Relaxed surfaces of TiTe2 (P63mc)

Miller indices refer to the conventional cell with roughly a = 3.8 Å, c = 13.2 Å. A slab's termination, or an adsorbate's site, needn't be the most stable one. Unless it was free, the lattice is the bulk crystal's, which may come from another functional.

A (0001) slab (4 Te and 2 Ti atoms), relaxed in r2SCAN+rVV10 with the first 2 atoms held:
6
Lattice="3.7707 0 0 -1.8853 3.2655 0 0 0 24.8946" pbc="T T F"
Te 0 0 10.765
Te 0 2.177 14.13
Te 1.885 1.088 7.343
Ti 0 2.177 9.055
Ti 1.885 1.088 15.833
Te 0 0 17.55
